Relaxed surfaces of Mg2CdHgSe4 (Pmn21)

Miller indices refer to the conventional cell with roughly a = 8.5 Å, b = 7.4 Å, c = 6.9 Å. A slab's termination, or an adsorbate's site, needn't be the most stable one. Unless it was free, the lattice is the bulk crystal's, which may come from another functional.

A (113) slab (10 Cd, 10 Hg, 20 Mg and 40 Se atoms), relaxed in r2SCAN+rVV10 with the first 30 atoms held:
80
Lattice="11.2746 0 0 3.1147 18.1122 0 0 0 24.8761" pbc="T T F"
Se 3.083 15.427 10.546
Se 3.96 5.902 10.638
Mg 4.82 3.49 10.754
Cd 8.781 12.092 10.93
Se 10.421 14.158 10.934
Se 11.285 4.745 11.223
Hg 0.814 2.202 11.263
Mg 4.768 10.82 11.472
Se 6.344 12.837 11.624
Se 7.207 3.324 11.674
Mg 8.064 0.913 11.826
Hg 12.018 9.511 11.989
Se 2.394 11.606 12.032
Se 3.271 2.154 12.301
Cd 7.165 17.743 12.346
Mg 8.012 8.243 12.545
Se 9.561 10.281 12.687
Se 10.438 0.755 12.779
Mg 3.138 16.456 12.895
Cd 3.985 6.945 13.071
Se 5.625 9.012 13.075
Hg 10.407 15.167 13.404
Se 9.603 17.711 13.364
Mg 11.246 5.673 13.614
Se 1.547 7.69 13.765
Se 5.525 16.29 13.815
Mg 6.382 13.878 13.968
Hg 7.222 4.365 14.13
Se 8.872 6.46 14.173
Se 12.864 15.12 14.442
Se 1.615 5.131 7.191
Se 5.894 14.009 7.165
Se 8.933 4.008 7.575
Hg 3.602 13.423 7.603
Mg 11.381 3.364 7.765
Se 12.551 12.606 7.988
Hg 6.947 2.586 8.122
Se 4.458 2.72 8.311
Se 8.821 11.327 8.438
Se 0.827 1.123 8.775
Cd 2.218 10.37 8.809
Mg 6.479 12.264 8.828
Mg 3.34 0.593 8.994
Se 4.823 10.101 8.973
Mg 9.536 9.124 9.228
Se 7.841 0.101 9.38
Mg 1.599 5.943 9.472
Se 11.963 8.424 9.534
Cd 13.405 17.495 9.514
Hg 5.545 7.747 9.787
Mg 9.455 16.304 10.014
Se 7 16.529 10.014
Cd 8.888 4.689 10.103
Se 8.088 7.274 10.159
Mg 12.805 13.486 10.413
Cd 2.266 12.503 14.571
Mg 3.611 3.271 14.685
Se 8.749 13.505 14.88
Se 1.009 3.719 14.988
Se 4.964 5.488 15.038
Mg 9.602 11.013 15.164
Cd 10.334 1.778 15.296
Mg 5.908 8.086 15.511
Se 4.602 13.236 15.73
Mg 6.539 0.762 15.767
Hg 5.48 18.025 15.807
Se 8.081 2.773 16.031
Mg 1.701 8.848 16.124
Se 11.945 11.165 16.142
Se 4.218 1.559 16.437
Cd 9.461 7.782 16.403
Cd 9.53 15.241 16.447
Se 7.778 9.676 16.461
Hg 4.596 10.918 16.49
Mg 12.795 16.65 16.45
Hg 12.035 5.425 16.735
Se 0.128 0.189 17.101
Se 4.048 8.621 17.18
Se 10.564 17.144 17.564
Se 11.52 7.487 17.932

A (010) slab (4 Cd, 4 Hg, 8 Mg and 16 Se atoms), relaxed in r2SCAN+rVV10:
32
Lattice="6.9573 0 0 0 8.5463 0 0 0 26.5991" pbc="T T F"
Se 4.205 0 7.001
Se 4.144 4.273 6.979
Cd 6.572 0 7.855
Hg 6.492 4.273 7.854
Mg 3.559 2.125 8.244
Mg 3.559 6.421 8.244
Se 0.964 2.141 8.516
Se 0.964 6.405 8.516
Se 4.494 2.153 10.686
Se 4.494 6.393 10.686
Mg 0.104 2.145 10.946
Mg 0.104 6.402 10.946
Hg 3.568 0 11.95
Cd 3.579 4.273 11.974
Se 0.893 0 12.096
Se 0.926 4.273 12.095
Se 4.404 0 14.504
Se 4.371 4.273 14.503
Cd 0.1 0 14.626
Hg 0.09 4.273 14.649
Mg 3.583 2.129 15.653
Mg 3.583 6.418 15.653
Se 1.016 2.12 15.913
Se 1.016 6.426 15.913
Se 4.443 2.132 18.083
Se 4.443 6.414 18.083
Mg 0.081 2.148 18.355
Mg 0.081 6.398 18.355
Hg 3.014 0 18.745
Cd 3.093 4.273 18.744
Se 0.665 0 19.62
Se 0.727 4.273 19.598

A (110) slab (4 Cd, 4 Hg, 8 Mg and 16 Se atoms), relaxed in r2SCAN+rVV10 with the first 12 atoms held:
32
Lattice="6.9573 0 0 0 11.2746 0 0 0 24.6111" pbc="T T F"
Se 4.269 4.067 10.479
Hg 6.937 4.053 10.462
Se 0.79 10.446 11.341
Hg 3.458 10.461 11.357
Se 4.399 8.004 11.8
Mg 0.005 8.059 11.847
Se 0.92 3.249 12.826
Mg 3.484 3.211 12.764
Cd 6.95 0.812 13.246
Se 4.303 0.837 13.276
Se 0.824 7.199 14.118
Cd 3.471 7.224 14.147
Se 0.784 9.903 7.099
Se 4.184 7.156 7.59
Mg 3.117 9.397 7.77
Cd 6.588 7.853 8.104
Se 0.661 2.543 8.402
Mg 0.047 0.149 9.011
Se 4.388 11.27 8.954
Cd 3.072 2.239 9.088
Mg 3.48 6.452 9.919
Se 0.896 6.541 10.004
Se 4.35 4.752 14.605
Mg 6.927 4.83 14.654
Hg 6.489 9.037 15.481
Se 0.907 0.014 15.621
Mg 3.518 11.128 15.576
Se 4.101 8.731 16.207
Hg 3.045 3.357 16.531
Mg 6.605 1.884 16.819
Se 0.669 4.154 17.007
Se 4.281 1.347 17.51

A (210) slab (6 Cd, 6 Hg, 12 Mg and 24 Se atoms), relaxed in r2SCAN+rVV10:
48
Lattice="6.9573 0 0 0 17.0103 0 0 0 23.0581" pbc="T T F"
Se 0.771 1.002 6.933
Se 0.878 5.452 6.972
Se 0.686 9.547 6.964
Se 0.86 13.887 7.007
Mg 3.182 5.322 7.848
Mg 3.167 13.818 7.849
Cd 3.127 1.089 7.851
Hg 3.028 9.563 7.863
Hg 0.234 3.233 8.171
Mg 0.089 7.466 8.325
Cd 0.113 11.742 8.287
Mg 0.098 15.948 8.286
Se 4.453 15.919 8.428
Se 4.449 7.424 8.494
Se 4.402 3.23 8.573
Se 4.379 11.717 8.589
Se 1.022 3.241 10.828
Se 0.931 7.4 10.791
Se 1.008 11.75 10.837
Se 0.889 15.919 10.768
Mg 3.59 3.201 11.026
Cd 3.592 7.417 11.035
Mg 3.579 11.683 11.039
Hg 3.568 15.94 11.007
Cd 0.113 1.088 12.023
Mg 0.111 5.304 12.032
Mg 0.1 13.832 12.019
Hg 0.089 9.575 12.051
Se 4.5 5.264 12.23
Se 4.486 13.765 12.221
Se 4.41 1.106 12.267
Se 4.368 9.596 12.29
Se 0.923 5.275 14.485
Se 0.9 13.798 14.469
Se 0.97 1.082 14.564
Se 0.974 9.596 14.631
Mg 3.568 1.039 14.733
Mg 3.577 9.568 14.773
Cd 3.592 13.773 14.771
Hg 3.713 5.272 14.887
Mg 6.66 3.183 15.21
Cd 6.605 7.417 15.207
Mg 6.645 11.698 15.209
Hg 6.507 15.952 15.195
Se 4.356 3.053 16.086
Se 4.249 7.503 16.125
Se 4.339 11.628 16.052
Se 4.165 15.968 16.095

A (120) slab (8 Cd, 8 Hg, 16 Mg and 32 Se atoms), relaxed in r2SCAN+rVV10:
64
Lattice="6.9573 0 0 0 18.6073 0 0 0 27.2931" pbc="T T F"
Se 4.252 16.039 7.078
Se 0.885 0.187 7.382
Se 4.401 4.781 7.76
Cd 6.644 16.564 7.779
Mg 3.22 18.133 7.934
Se 0.776 7.502 8.13
Mg 6.715 5.259 8.583
Se 4.215 12.122 8.639
Hg 3.182 6.832 8.706
Mg 3.587 14.561 9.04
Se 0.983 14.758 9.222
Hg 6.562 12.521 9.46
Mg 0.094 1.037 9.637
Se 4.46 0.957 9.63
Cd 3.56 3.447 9.854
Se 0.889 3.462 9.972
Cd 0.042 8.377 10.484
Se 4.337 8.346 10.6
Mg 3.541 10.804 10.698
Se 0.974 10.823 10.943
Se 4.478 15.585 11.289
Mg 0.098 15.704 11.452
Se 0.868 18.145 11.618
Hg 3.555 18.066 11.668
Se 4.343 4.441 12.204
Hg 0.062 4.426 12.361
Se 0.986 6.927 12.523
Mg 3.561 6.874 12.55
Se 4.477 11.724 12.942
Mg 0.084 11.734 13.173
Se 0.91 14.171 13.336
Cd 3.571 14.179 13.341
Cd 0.093 0.503 13.952
Se 4.389 0.511 13.958
Mg 3.563 2.948 14.12
Se 0.998 2.958 14.351
Mg 0.082 7.808 14.744
Se 4.465 7.755 14.77
Hg 3.541 10.256 14.932
Se 0.864 10.241 15.089
Hg 0.076 15.224 15.625
Se 4.347 15.144 15.675
Mg 3.577 17.585 15.842
Se 0.999 17.704 16.004
Se 4.452 3.859 16.35
Mg 0.062 3.878 16.595
Se 0.859 6.336 16.693
Cd 3.521 6.305 16.809
Se 4.368 11.22 17.321
Cd 0.081 11.235 17.439
Mg 3.573 13.645 17.657
Se 0.981 13.725 17.663
Hg 3.083 2.161 17.833
Se 4.461 18.531 18.071
Mg 0.108 0.121 18.253
Hg 6.661 7.85 18.587
Se 0.736 2.56 18.654
Mg 3.236 9.423 18.71
Se 4.255 7.18 19.163
Mg 6.698 15.156 19.359
Se 0.922 9.901 19.533
Cd 3.165 16.726 19.514
Se 4.364 14.495 19.911
Se 0.774 17.251 20.215

A (100) slab (4 Cd, 4 Hg, 8 Mg and 16 Se atoms), relaxed in r2SCAN+rVV10 with the first 16 atoms held:
32
Lattice="6.9573 0 0 0 7.3538 0 0 0 29.3503" pbc="T T F"
Cd 6.95 1.244 11.463
Se 4.303 1.283 11.463
Se 0.79 6.084 11.463
Hg 3.458 6.106 11.463
Mg 3.484 2.444 13.596
Se 0.92 2.515 13.585
Se 4.399 4.839 13.614
Mg 0.005 4.91 13.603
Hg 6.937 1.248 15.736
Se 4.269 1.27 15.736
Se 0.824 6.071 15.736
Cd 3.471 6.11 15.736
Mg 3.484 2.444 17.876
Se 0.92 2.515 17.887
Se 4.399 4.839 17.858
Mg 0.005 4.91 17.869
Se 4.18 1.451 7.088
Se 0.768 5.884 7.081
Hg 6.546 0.71 7.665
Cd 3.144 6.555 7.74
Se 0.897 2.445 9.298
Mg 3.472 2.471 9.319
Mg 0.036 4.86 9.304
Se 4.405 4.869 9.299
Se 4.315 1.282 20.003
Se 0.821 6.079 19.997
Cd 0.046 1.271 20.091
Hg 3.553 6.029 20.125
Mg 3.208 2.837 21.681
Mg 6.693 4.533 21.692
Se 0.842 2.39 22.322
Se 4.328 4.967 22.388

A (011) slab (12 Cd, 12 Hg, 24 Mg and 48 Se atoms), relaxed in r2SCAN+rVV10 with the first 44 atoms held:
96
Lattice="8.5463 0 0 0 20.2467 0 0 0 29.5487" pbc="T T F"
Hg 4.273 9.203 12.244
Hg 4.273 19.326 12.244
Cd 0 9.215 12.251
Cd 0 19.338 12.251
Se 2.151 4.85 12.868
Se 6.395 4.85 12.868
Se 2.151 14.973 12.868
Se 6.395 14.973 12.868
Hg 0 3.283 13.056
Cd 4.273 3.29 13.068
Hg 0 13.407 13.056
Cd 4.273 13.413 13.068
Se 2.122 8.929 13.798
Se 6.424 8.929 13.798
Se 2.122 19.052 13.798
Se 6.424 19.052 13.798
Mg 2.14 6.56 14.779
Mg 6.406 6.56 14.779
Mg 2.14 16.683 14.779
Mg 6.406 16.683 14.779
Se 0 2.025 15.408
Se 4.273 2.011 15.375
Se 0 12.149 15.408
Se 4.273 12.135 15.375
Mg 2.133 0.619 15.611
Mg 6.413 0.619 15.611
Mg 2.133 10.743 15.611
Mg 6.413 10.743 15.611
Se 0 6.247 16.156
Se 4.273 6.279 16.172
Se 0 16.371 16.156
Se 4.273 16.403 16.172
Cd 0 3.873 17.305
Hg 4.273 3.861 17.298
Cd 0 13.996 17.305
Hg 4.273 13.984 17.298
Se 2.151 9.631 17.922
Se 6.395 9.631 17.922
Se 2.151 19.755 17.922
Se 6.395 19.755 17.922
Hg 0 8.065 18.11
Cd 4.273 8.071 18.122
Hg 0 18.188 18.11
Cd 4.273 18.194 18.122
Se 2.124 0.197 7.647
Se 6.422 0.197 7.647
Se 2.188 10.318 7.653
Se 6.359 10.318 7.653
Hg 4.273 4.223 8.505
Hg 0 9.278 8.472
Cd 0 14.411 8.482
Hg 0 19.292 8.545
Cd 4.273 19.372 8.53
Se 1.833 4.216 8.609
Se 6.713 4.216 8.609
Cd 4.273 9.156 8.6
Se 2.439 14.341 8.624
Se 6.108 14.341 8.624
Mg 2.078 1.838 9.62
Mg 6.468 1.838 9.62
Mg 2.191 11.971 9.622
Mg 6.355 11.971 9.622
Se 4.273 17.502 10.337
Se 4.273 7.248 10.364
Se 0 7.402 10.358
Se 0 17.389 10.377
Mg 2.057 5.912 10.528
Mg 6.49 5.912 10.528
Mg 2.202 16.029 10.53
Mg 6.345 16.029 10.53
Se 4.273 1.531 11.046
Se 0 11.633 11.039
Se 0 1.457 11.107
Se 4.273 11.602 11.113
Se 2.123 3.553 18.822
Se 6.423 3.553 18.822
Se 2.125 13.639 18.81
Se 6.421 13.639 18.81
Mg 2.312 1.203 20.002
Mg 6.234 1.203 20.002
Mg 1.95 11.301 20.004
Mg 6.596 11.301 20.004
Mg 1.916 5.652 20.117
Mg 6.63 5.652 20.117
Mg 2.328 15.731 20.113
Mg 6.218 15.731 20.113
Se 4.273 6.608 20.513
Se 0 7.098 20.646
Se 0 16.708 20.577
Se 4.273 17.157 20.587
Hg 4.273 8.998 21.218
Cd 0 19.121 21.212
Se 0 1.291 21.263
Se 4.273 11.404 21.304
Se 4.273 0.857 21.388
Se 0 11.098 21.428
